Relaxed structures: CrIr8

In CrIr8, a fraction x of the Ir atoms was replaced by Zn. Every composition used one cell of 9 atoms with 8 of these sites, and the atoms and the lattice relaxed.

CrIr8 (I4/mmm), relaxed in r2SCAN (VASP):
{"group": "I4/mmm", "cell": {"a": 8.12, "c": 3.816}, "sites": [["Cr", "2a", 0, 0, 0], ["Ir", "8h", 0.1618, 0.1618, 0.5], ["Ir", "8i", 0, 0.3298, 0]]}

CrIr8 (I4/mmm), relaxed in PBEsol (Quantum ESPRESSO):
{"group": "I4/mmm", "cell": {"a": 8.074, "c": 3.796}, "sites": [["Cr", "2a", 0, 0, 0], ["Ir", "8h", 0.1621, 0.1621, 0.5], ["Ir", "8i", 0, 0.3299, 0]]}

CrZn3Ir5 (Imm2), spin-polarized, relaxed in PBEsol (Quantum ESPRESSO):
{"group": "Imm2", "cell": {"a": 3.748, "b": 8.2, "c": 7.894}, "sites": [["Cr", "2a", 0, 0, 0.005], ["Ir", "2a", 0, 0, 0.6798], ["Ir", "4d", 0, 0.3333, 0.9998], ["Ir", "4d", 0, 0.3395, 0.658], ["Zn", "2a", 0, 0, 0.3358], ["Zn", "4d", 0, 0.3312, 0.3319]]}

CrZn4Ir4 (Cm), spin-polarized, relaxed in PBEsol (Quantum ESPRESSO):
{"group": "Cm", "cell": {"a": 11.331, "b": 3.727, "c": 7.942, "beta": 133.66}, "sites": [["Cr", "2a", 0.0079, 0, 0.0056], ["Ir", "2a", 0.1587, 0.5, 0.0061], ["Ir", "2a", 0.335, 0, 0.684], ["Ir", "2a", 0.3383, 0, 0.3378], ["Ir", "2a", 0.4977, 0.5, 0.2999], ["Zn", "2a", 0.16, 0.5, 0.6578], ["Zn", "2a", 0.1778, 0.5, 0.3488], ["Zn", "2a", 0.3257, 0, 0.9946], ["Zn", "2a", 0.499, 0.5, 0.6653]]}

CrZn7Ir (Imm2), spin-polarized, relaxed in PBEsol (Quantum ESPRESSO):
{"group": "Imm2", "cell": {"a": 3.788, "b": 8.121, "c": 7.933}, "sites": [["Cr", "2a", 0, 0, 0.9938], ["Ir", "2a", 0, 0, 0.6724], ["Zn", "2a", 0, 0, 0.3307], ["Zn", "4d", 0, 0.3322, 0.3337], ["Zn", "4d", 0, 0.3339, 0.6625], ["Zn", "4d", 0, 0.3374, 0.0053]]}

CrZn8 (I4/mmm), spin-polarized, relaxed in PBEsol (Quantum ESPRESSO) (doubtful: two programs disagree under PBEsol):
{"group": "I4/mmm", "cell": {"a": 8.028, "c": 3.833}, "sites": [["Cr", "2a", 0, 0, 0], ["Zn", "8h", 0.1669, 0.1669, 0.5], ["Zn", "8i", 0, 0.3341, 0]]}
